Relaxed structures from a DFT study of one H2O molecule in hydrogenated amorphous silicon, with 10% H (modelled as H12Si108)

They can include metastable forms, forms that only their symmetry keeps from distorting, and reference structures, such as a clean host or a free molecule. Many lattices were held, and may come from another functional. Learned potentials proposed many of the starting structures, and made any amorphous part.

A cell of the film with one added H2O (14 H, 1 O and 108 Si atoms), relaxed in r2SCAN+rVV10:
123
Lattice="13.2892 -0.4095 0.0703 -0.408 13.0607 -0.1195 0.0644 -0.1199 13.4596" pbc="T T T"
H 0.544 3.268 -0.023
Si 1.363 -0.013 0.108
Si 4.364 8.412 0.449
Si 9.873 10.518 0.408
Si 10.619 8.273 0.484
Si 4.465 11.909 0.479
Si 6.635 12.694 0.516
Si 3.511 0.713 0.844
Si 8.915 6.646 0.841
Si 7.575 10.556 0.84
Si 9.917 2.25 1.004
Si 4.337 6.123 1.017
Si 7.571 1.915 1.225
Si 12.533 4.982 1.43
Si 0.556 3.436 1.512
Si 10.174 4.594 1.519
Si 0.292 1.149 1.892
Si 1.465 9.947 1.952
Si 3.836 10.164 1.985
Si 10.679 11.627 2.306
Si 11.322 0.914 2.367
Si 11.567 8.285 2.593
Si 7.911 7.358 2.887
Si 12.611 10.34 2.922
Si 7.389 9.765 3.034
Si 6.416 3.138 3.085
Si 2.171 4.037 3.088
Si 3.263 6.085 3.056
Si 1.719 7.863 3.122
Si 3.741 0.571 3.188
Si 12.927 6.465 3.174
Si 4.104 2.788 3.729
Si 1.542 0.483 3.85
Si 10.224 4.263 3.871
Si 6.851 5.427 3.934
Si 5.207 10.046 3.894
Si 9.125 11.174 4.028
Si 9.848 7.789 4.117
Si 11.608 2.389 4.235
Si 4.283 12.073 4.659
Si 0.469 3.582 4.823
Si 11.297 6.1 4.772
Si 0.048 11.786 4.764
Si 4.81 6.185 4.865
Si 7.386 2.164 5.071
H 2.98 11.436 5.071
Si 8.864 0.175 5.312
Si 8.38 4.29 5.322
Si 2.183 8.28 5.387
Si 4.658 8.427 5.549
Si 9.884 9.571 5.587
Si 1.453 1.72 5.853
Si 0.842 10.051 6.047
Si 10.919 1.105 6.054
Si 3.647 2.897 6.083
Si 12.82 -0.229 6.609
Si 3.57 5.195 6.644
Si 1.546 6.35 6.642
Si 5.767 2.073 6.841
Si 5.483 -0.204 6.868
Si 0.012 4.586 6.919
Si 11.918 9.347 6.937
Si 7.994 10.024 6.891
Si 11.419 5.616 6.977
Si 7.322 12.287 7.016
Si 9.125 5.228 7.367
Si 6.26 8.533 7.456
Si 1.761 10.902 7.982
Si 10.536 1.761 8.256
Si 12.025 7.434 8.258
Si 11.771 11.257 8.255
H 0.974 12.138 8.288
Si 7.497 6.658 8.435
Si 3.908 11.686 8.407
Si 9.489 10.875 8.502
Si 0.952 7.298 8.679
Si 9.17 -0.013 8.921
Si 6.888 2.724 8.864
Si 9.089 3.477 8.936
Si 3.922 5.342 8.985
H 11.793 1.701 9.065
Si 5.307 9.933 9.098
H 3.048 4.214 9.428
Si 6.16 4.907 9.371
H 0.859 6.252 9.749
Si 1.628 9.265 9.653
H 3.583 2.368 9.796
H 11.262 5.309 10.122
Si 11.019 6.784 10.247
Si 8.793 7.443 10.339
Si 3.748 9.074 10.534
Si 8.972 9.782 10.454
Si 2.958 12.479 10.497
Si 12.345 11.246 10.582
H 0.915 1.518 10.706
Si 4.183 1.54 10.879
Si 6.463 1.598 10.892
Si 3.875 6.813 10.899
Si 6.748 10.428 10.89
Si 1.152 0.129 11.208
Si 9.504 0.014 11.261
Si 9.216 3.711 11.348
Si 0.118 9.767 11.372
Si 5.876 5.75 11.496
Si 10.322 11.198 11.731
Si 6.905 12.661 11.653
H 11.936 1.97 11.949
H 9.808 4.971 11.879
H 0.399 5.258 11.862
Si 3.481 10.812 12.089
Si 10.457 1.919 12.174
Si 12.13 7.558 12.176
Si 7.644 7.019 12.374
Si 7.319 2.995 12.634
O 2.598 3.621 12.598
Si 6.439 9.03 12.798
Si 3.986 2.533 12.937
H 1.647 3.38 12.931
H 2.779 4.566 12.897
Si 0.329 6.314 12.926
Si 2.707 6.862 12.968
Si 1.387 10.583 13.182
Si 5.495 4.309 13.25

A cell of the film with one added H2O (14 H, 1 O and 108 Si atoms), relaxed in r2SCAN+rVV10:
123
Lattice="13.2892 -0.4095 0.0703 -0.408 13.0607 -0.1195 0.0644 -0.1199 13.4596" pbc="T T T"
Si 1.316 -0.012 0.038
Si 4.234 8.484 0.338
Si 9.813 10.524 0.339
Si 10.554 8.274 0.419
Si 4.428 11.93 0.426
Si 6.603 12.711 0.468
Si 3.471 0.727 0.745
Si 8.874 6.622 0.781
Si 7.515 10.56 0.774
Si 9.87 2.247 0.918
Si 4.189 6.196 0.857
Si 7.541 1.926 1.22
Si 12.597 4.914 1.312
H 4.583 2.657 1.429
Si 10.195 4.566 1.451
Si 0.831 3.513 1.561
O 5.091 3.479 1.685
Si 0.305 1.246 1.766
Si 1.412 9.957 1.893
Si 3.774 10.197 1.924
H 4.414 4.139 1.992
Si 10.646 11.654 2.217
Si 11.328 0.946 2.258
Si 11.523 8.274 2.521
Si 7.867 7.328 2.834
Si 12.552 10.343 2.845
Si 3.244 6.12 3.009
Si 7.348 9.754 2.963
Si 12.891 6.449 3.065
Si 1.67 7.868 3.064
Si 3.704 0.635 3.151
Si 6.348 3.099 3.184
Si 2.2 4.056 3.309
Si 1.493 0.507 3.777
Si 10.171 4.244 3.809
Si 5.165 10.05 3.821
Si 6.788 5.408 3.911
Si 9.079 11.191 3.942
Si 4.074 2.754 4.073
Si 9.813 7.77 4.057
Si 11.529 2.359 4.17
Si 4.24 12.084 4.581
Si 11.275 6.069 4.689
Si -0.025 11.808 4.68
Si 0.368 3.541 4.808
Si 4.769 6.197 4.833
H 2.939 11.433 4.981
Si 7.359 2.134 5.129
Si 8.815 0.155 5.284
Si 8.332 4.272 5.277
Si 2.143 8.33 5.317
Si 4.609 8.444 5.494
Si 9.833 9.576 5.501
Si 1.355 1.664 5.851
Si 10.851 1.095 6.015
Si 0.779 10.079 5.974
Si 3.514 2.831 6.324
Si 12.731 -0.25 6.554
Si 3.497 5.199 6.613
Si 1.507 6.419 6.595
Si -0.089 4.73 6.73
Si 5.42 -0.22 6.81
Si 7.943 10.019 6.813
Si 5.708 2.049 6.883
Si 11.299 5.659 6.936
Si 11.857 9.356 6.864
Si 7.26 12.269 6.974
Si 9.026 5.224 7.32
Si 6.195 8.557 7.394
Si 1.683 10.932 7.916
Si 10.449 1.778 8.206
Si 11.941 7.463 8.209
Si 11.701 11.25 8.201
H 0.901 12.176 8.202
Si 3.833 11.697 8.346
Si 7.418 6.68 8.361
Si 9.418 10.879 8.433
Si 0.867 7.334 8.631
Si 9.099 -0.009 8.862
Si 6.797 2.714 8.881
Si 8.992 3.481 8.91
Si 3.844 5.388 8.947
H 11.72 1.738 8.996
Si 5.238 9.954 9.034
Si 6.086 4.927 9.264
H 2.968 4.266 9.401
H 3.461 2.311 9.569
Si 1.537 9.309 9.597
H 0.776 6.274 9.684
H 11.155 5.328 10.06
Si 10.921 6.804 10.192
Si 8.7 7.465 10.28
Si 8.878 9.801 10.387
Si 2.862 12.498 10.427
Si 3.659 9.123 10.46
Si 12.247 11.258 10.535
H 0.806 1.519 10.646
Si 3.985 1.6 10.769
Si 3.792 6.877 10.828
Si 6.658 10.447 10.837
Si 6.285 1.63 10.911
Si 1.057 0.132 11.145
Si 9.383 0.04 11.197
Si 9.032 3.72 11.324
Si 5.816 5.841 11.345
Si 0.031 9.783 11.326
Si 6.784 12.681 11.6
H 0.343 5.258 11.717
Si 10.214 11.224 11.665
H 11.815 2.04 11.791
H 9.655 4.983 11.815
Si 3.416 10.853 12.03
Si 10.349 1.95 12.082
Si 12.055 7.557 12.111
Si 7.572 7.031 12.329
Si 7.112 3.038 12.642
Si 6.363 9.044 12.743
Si 3.531 2.62 12.783
Si 0.268 6.297 12.794
Si 5.169 4.353 12.942
Si 2.596 6.89 12.869
Si 1.328 10.588 13.125
H 2.133 3.15 13.192
